Relaxed point defects in CaHgO2 (R-3m)

Each is one defect in a periodic cell, named by the atoms that it adds and removes. Nearby atoms may have rearranged, and its site needn't be the most stable one. Unless it was free, the lattice is the bulk crystal's, which may come from another functional.

One O vacancy (Ca16Hg16O31), relaxed in r2SCAN:
63
Lattice="7.1482 -4.127 -6.2329 0 8.2541 -6.2329 0 0 18.6988" pbc="T T T"
Hg 5.389 3.111 -9.31
O 5.415 3.127 -7.332
Ca 3.572 2.062 -6.227
O 5.373 1.032 -5.097
O 3.58 4.137 -5.097
Hg 5.38 1.035 -3.127
Hg 3.587 4.141 -3.127
O 3.545 -2.047 -1.164
O 5.362 1.004 -1.162
O 0 4.094 -1.164
O 3.551 4.141 -1.162
O 1.778 1.027 -1.15
Ca 5.416 3.127 -0.084
Ca 5.269 -3.042 -0.038
Ca 0 0 0.01
Ca 3.57 0.021 0.003
Ca 1.803 3.081 0.003
Ca 0 6.084 -0.038
O 5.355 -1.042 1.136
O 3.599 2.078 1.135
O 1.775 5.159 1.136
O 1.789 -1.033 1.188
O 0 2.066 1.188
Hg 5.355 -1.05 3.106
Hg 3.605 2.081 3.097
Hg 1.768 5.162 3.106
Hg 1.759 -1.016 3.156
Hg 0 2.032 3.156
O 1.733 -1 5.134
O 5.337 -1.018 5.071
O 0 2.001 5.134
O 3.603 2.08 5.069
O 1.787 5.131 5.071
Ca 3.577 -2.065 6.239
Ca 5.381 1.025 6.236
Ca 1.879 1.085 6.195
Ca 0 4.13 6.239
Ca 3.578 4.148 6.236
O 5.352 -3.09 7.38
O 3.568 0.01 7.369
O 1.793 3.085 7.369
O 5.359 3.094 7.421
O 0 6.18 7.38
Hg 0 0 9.006
Hg 5.363 -3.096 9.345
Hg 3.562 0.014 9.339
Hg 1.793 3.077 9.339
Hg 0 6.192 9.345
O 0 0 11.246
O 5.37 -3.1 11.316
O 3.598 0.014 11.304
O 1.811 3.109 11.304
O 0 6.201 11.316
Ca 1.732 -1 12.382
Ca 0 2 12.382
Ca 5.345 -1.046 12.469
Ca 1.767 5.152 12.469
O 3.55 -2.049 13.601
O 1.796 1.037 13.613
O 0 4.099 13.601
Hg 3.544 -2.046 15.563
Hg 1.786 1.031 15.577
Hg 0 4.092 15.563
